Relaxed surfaces of BaSnS3 (Pnma)

Miller indices refer to the conventional cell with roughly a = 8.5 Å, b = 3.9 Å, c = 14.6 Å. A slab's termination, or an adsorbate's site, needn't be the most stable one. Unless it was free, the lattice is the bulk crystal's, which may come from another functional.

A (011) slab (12 Ba, 36 S and 12 Sn atoms), relaxed in r2SCAN+rVV10:
60
Lattice="8.5329 0 0 0 15.0814 0 0 0 26.8851" pbc="T T F"
S 2.169 5.682 7.602
S 2.098 13.223 7.602
S 7.267 0.697 8.689
S 5.532 8.238 8.689
S 3.875 1.974 8.887
S 0.391 9.514 8.887
Sn 1.305 7.308 9.037
Sn 2.962 14.848 9.037
Ba 0.714 3.185 9.186
Ba 3.552 10.726 9.186
Ba 4.73 5.405 9.574
Ba 8.07 12.946 9.574
S 8.124 6.215 10.375
S 4.675 13.755 10.375
Sn 5.859 1.072 10.626
Sn 6.94 8.612 10.626
S 1.345 0.15 10.828
S 2.922 7.691 10.828
S 6.679 3.306 11.194
S 6.12 10.847 11.194
S 2.423 4.284 11.606
S 1.844 11.825 11.606
S 5.605 7.309 12.442
S 7.194 14.85 12.442
Sn 1.414 6.377 12.474
Sn 2.853 13.918 12.474
S 4.026 1.176 12.794
S 0.24 8.716 12.794
Ba 0.631 2.231 13.245
Ba 3.635 9.772 13.245
Ba 4.898 4.284 13.641
Ba 7.901 11.824 13.641
S 8.293 5.339 14.091
S 4.506 12.88 14.091
Sn 5.68 0.138 14.411
S 2.928 6.747 14.443
Sn 7.119 7.678 14.411
S 1.339 14.288 14.443
S 6.689 2.231 15.279
S 6.11 9.772 15.279
S 2.413 3.209 15.691
S 1.854 10.75 15.691
S 5.611 6.365 16.057
S 7.188 13.906 16.057
Sn 1.593 5.443 16.259
Sn 2.673 12.984 16.259
S 3.858 0.3 16.51
S 0.409 7.841 16.51
Ba 0.463 1.11 17.311
Ba 3.803 8.651 17.311
Ba 4.981 3.33 17.699
Ba 7.819 10.87 17.699
Sn 7.228 6.748 17.848
Sn 5.571 14.289 17.848
S 8.142 4.541 17.998
S 4.658 12.082 17.998
S 3.001 5.818 18.196
S 1.266 13.358 18.196
S 6.435 0.833 19.283
S 6.364 8.373 19.283

A (011) slab (12 Ba, 36 S and 12 Sn atoms), relaxed in r2SCAN+rVV10:
60
Lattice="8.5329 0 0 0 15.0814 0 0 0 26.6136" pbc="T T F"
Ba 4.906 5.832 7.985
Ba 7.893 13.373 7.985
S 8.074 6.758 8.122
S 4.725 14.299 8.122
S 1.419 0.467 8.57
S 2.848 8.008 8.57
S 6.438 3.17 8.927
S 6.362 10.711 8.927
Sn 5.544 1.039 9.405
Sn 7.256 8.58 9.405
S 2.571 4.444 9.453
S 1.696 11.985 9.453
Sn 1.576 6.577 10.062
Sn 2.691 14.117 10.062
S 5.568 7.367 10.705
S 7.231 14.908 10.705
Ba 0.607 2.407 10.825
Ba 3.66 9.947 10.825
S 3.89 1.228 11.159
S 0.376 8.769 11.159
Ba 4.891 4.327 11.723
Ba 7.908 11.867 11.723
S 8.278 5.425 11.834
S 4.522 12.965 11.834
S 2.896 6.83 12.319
S 1.371 14.371 12.319
Sn 5.676 0.04 12.824
Sn 7.123 7.581 12.824
S 6.697 2.225 13.208
S 6.102 9.766 13.208
S 2.431 3.264 13.406
S 1.836 10.805 13.406
Sn 1.41 5.449 13.79
Sn 2.857 12.99 13.79
S 5.637 6.2 14.295
S 7.162 13.741 14.295
S 4.011 0.065 14.78
S 0.255 7.605 14.78
Ba 0.625 1.163 14.89
Ba 3.642 8.703 14.89
S 8.157 4.261 15.455
S 4.643 11.802 15.455
Ba 4.873 3.083 15.789
Ba 7.926 10.623 15.789
S 2.965 5.663 15.909
S 1.302 13.204 15.909
Sn 6.957 6.453 16.552
Sn 5.842 13.994 16.552
S 6.837 1.045 17.161
Sn 1.277 4.45 17.209
S 5.962 8.586 17.161
Sn 2.989 11.991 17.209
S 2.171 2.319 17.686
S 2.095 9.86 17.686
S 5.685 5.022 18.044
S 7.114 12.563 18.044
S 0.459 6.272 18.492
S 3.808 13.812 18.492
Ba 3.626 7.198 18.629
Ba 0.64 14.738 18.629

A (112) slab (16 Ba, 48 S and 16 Sn atoms), relaxed in r2SCAN+rVV10:
80
Lattice="9.3957 0 0 3.2928 16.2177 0 0 0 28.5008" pbc="T T F"
S 7.966 16.066 7.864
S 4.206 9.731 8.002
S 7.5 1.969 8.066
S 1.508 3.132 8.141
S 12.146 13.91 8.64
Ba 1.723 0.123 8.656
Sn 3.107 11.595 8.969
S 10.272 10.704 9.288
Ba 8.918 7.988 9.383
Ba 8.818 13.456 9.385
Sn 5.639 1.271 9.543
Sn 8.987 3.147 9.631
S 6.028 6.907 9.684
Ba 3.537 4.972 9.876
S 7.099 10.51 9.858
Sn 5.135 9.1 10.324
S 9.73 5.203 10.743
S 3.391 1.736 10.805
S 6.459 3.318 10.984
S 6.223 14.353 11.035
S 2.624 8.057 11.051
S 3.839 11.338 11.292
S 9.408 1.395 11.354
S 9.548 15.925 11.383
Sn 10.884 10.314 11.855
Ba 3.18 14.459 11.952
S 10.029 12.581 12.279
S 8.794 9.007 12.452
Ba 7.307 6.102 12.561
Sn 7.068 16.092 12.553
Ba 7.006 11.701 12.705
Sn 7.234 1.705 12.829
S 4.255 5.299 12.936
S 5.487 8.756 12.915
Ba 1.822 3.362 13.184
Sn 3.348 7.504 13.507
S 1.634 0.153 13.951
S 4.893 1.743 14.04
S 8.221 3.477 14.17
S 10.419 6.44 14.246
S 2.27 9.778 14.255
S 4.467 12.74 14.331
S 7.795 14.474 14.461
S 11.054 16.064 14.55
Sn 9.341 8.714 14.994
Ba 10.867 12.855 15.317
S 7.202 7.462 15.586
S 8.433 10.919 15.564
Sn 5.454 14.512 15.672
Ba 5.682 4.517 15.796
Sn 5.62 0.125 15.948
Ba 5.381 10.116 15.939
S 3.894 7.211 16.049
S 2.66 3.636 16.222
Ba 9.508 1.759 16.548
Sn 1.804 5.904 16.646
S 3.14 0.293 17.118
S 3.281 14.823 17.147
S 8.85 4.88 17.209
S 6.466 1.865 17.466
S 10.064 8.161 17.45
S 6.23 12.9 17.517
S 9.297 14.482 17.696
S 2.958 11.014 17.758
Sn 7.554 7.117 18.177
S 5.589 5.708 18.643
Ba 9.151 11.245 18.624
S 6.661 9.311 18.816
Sn 3.702 13.071 18.87
Sn 7.05 14.947 18.958
Ba 3.87 2.762 19.116
Ba 3.771 8.229 19.117
S 2.417 5.513 19.213
Sn 9.582 4.623 19.532
Ba 10.965 16.094 19.845
S 0.542 2.308 19.861
S 11.18 13.086 20.36
S 5.188 14.248 20.435
S 8.483 6.486 20.499
S 4.723 0.152 20.637

A (012) slab (12 Ba, 36 S and 12 Sn atoms), relaxed in r2SCAN+rVV10:
60
Lattice="8.5329 0 0 0 16.5486 0 0 0 27.5809" pbc="T T F"
S 0.462 10.881 8.202
S 6.918 3.331 8.609
S 2.388 7.762 8.635
Ba 7.969 0.51 9.105
S 6.406 14.222 9.527
Sn 7.419 12.093 9.608
Ba 0.541 5.356 9.651
S 4.558 1.071 9.769
Sn 1.321 9.396 9.98
S 5.623 10.645 10.35
S 1.38 2.52 10.497
S 1.678 15.386 10.536
Ba 4.807 7.595 10.647
Sn 5.831 2.916 10.759
S 8.128 8.264 11.308
Ba 3.646 13.098 11.334
Sn 2.806 0.79 11.535
S 0.297 11.901 11.539
S 6.537 5.101 11.624
S 2.814 9.676 11.935
S 7.235 1.405 12.22
S 2.443 6.041 12.18
Sn 7.02 10.418 12.65
Ba 7.824 14.804 12.571
S 4.005 2.73 12.887
S 4.464 15.785 13.062
Ba 0.626 3.672 13.322
Sn 1.362 7.899 13.376
S 5.961 12.41 13.553
S 5.576 8.702 13.702
S 1.31 0.507 13.879
S 1.694 13.348 14.028
Sn 5.628 1.31 14.205
Ba 4.892 5.537 14.259
S 0.198 9.972 14.519
S 8.272 6.479 14.694
Sn 2.753 15.339 14.931
Ba 3.558 10.953 15.01
S 6.71 3.168 15.401
S 2.968 7.804 15.361
S 7.081 16.082 15.645
S 2.271 4.108 15.957
Sn 7.072 8.419 16.046
S 4.563 13.856 16.042
Ba 7.912 12.66 16.247
S 3.861 0.946 16.273
Sn 1.564 6.293 16.822
Ba 0.54 1.614 16.934
S 5.944 10.372 17.045
S 5.647 6.689 17.084
S 1.357 15.113 17.231
Sn 5.588 16.362 17.601
S 0.291 8.138 17.812
Ba 4.807 3.853 17.93
Sn 3.153 13.664 17.973
S 2.139 11.535 18.054
Ba 3.702 8.699 18.476
S 6.654 1.447 18.946
S 2.652 5.878 18.972
S 4.729 14.877 19.379

A (111) slab (12 Ba, 36 S and 12 Sn atoms), relaxed in r2SCAN+rVV10:
60
Lattice="9.3957 0 0 1.6464 14.9912 0 0 0 25.6094" pbc="T T F"
S 5.159 8.294 7.818
S 9.317 0.827 7.908
S 7.399 14.981 8.005
Ba 7.104 5.976 8.106
S 4.724 12.738 8.225
S 1.859 9.137 8.531
S 4.249 4.91 8.652
Sn 3.379 7.181 9.028
Ba 1.762 12.888 8.961
Sn 7.397 1.222 9.292
Ba 1.859 2.98 9.344
Sn 5.605 14.445 9.641
S 0.965 6.17 9.807
S 8.615 11.045 9.815
S 8.011 3.491 9.942
Ba 5.536 10.388 10.127
Sn 9.463 8.813 10.151
S 4.693 1.74 10.716
S 7.267 7.662 10.719
S 1.651 0.029 10.793
S 9.334 14.946 11.415
S 3.861 7.435 11.453
Ba 5.612 4.656 11.642
S 2.914 11.556 11.735
S 6.257 13.277 11.726
S 2.595 3.99 12.313
Sn 1.715 6.237 12.27
S 10.126 8.672 12.543
Ba 9.304 11.998 12.723
Sn 5.541 0.58 12.795
Sn 3.855 13.56 12.815
Ba 9.488 2.143 12.886
S 8.666 5.469 13.067
Sn 7.68 7.903 13.339
S 6.801 10.15 13.296
S 3.139 0.864 13.884
S 6.482 2.584 13.875
Ba 3.783 9.484 13.967
S 5.534 6.705 14.156
S 1.708 14.186 14.194
S 7.744 14.111 14.817
S 2.128 6.479 14.891
S 4.702 12.4 14.894
Ba 3.86 3.752 15.482
Sn 9.329 5.328 15.458
S 1.385 10.649 15.667
S 0.781 3.095 15.794
S 8.431 7.97 15.802
Sn 5.437 14.686 15.968
Ba 7.537 11.16 16.266
Sn 1.998 12.918 16.317
Ba 7.634 1.252 16.648
Sn 6.017 6.959 16.582
S 5.146 9.23 16.958
S 7.537 5.003 17.079
S 4.672 1.402 17.385
Ba 2.292 8.164 17.503
S 3.643 14.151 17.604
S 9.474 13.314 17.702
S 4.237 5.847 17.791
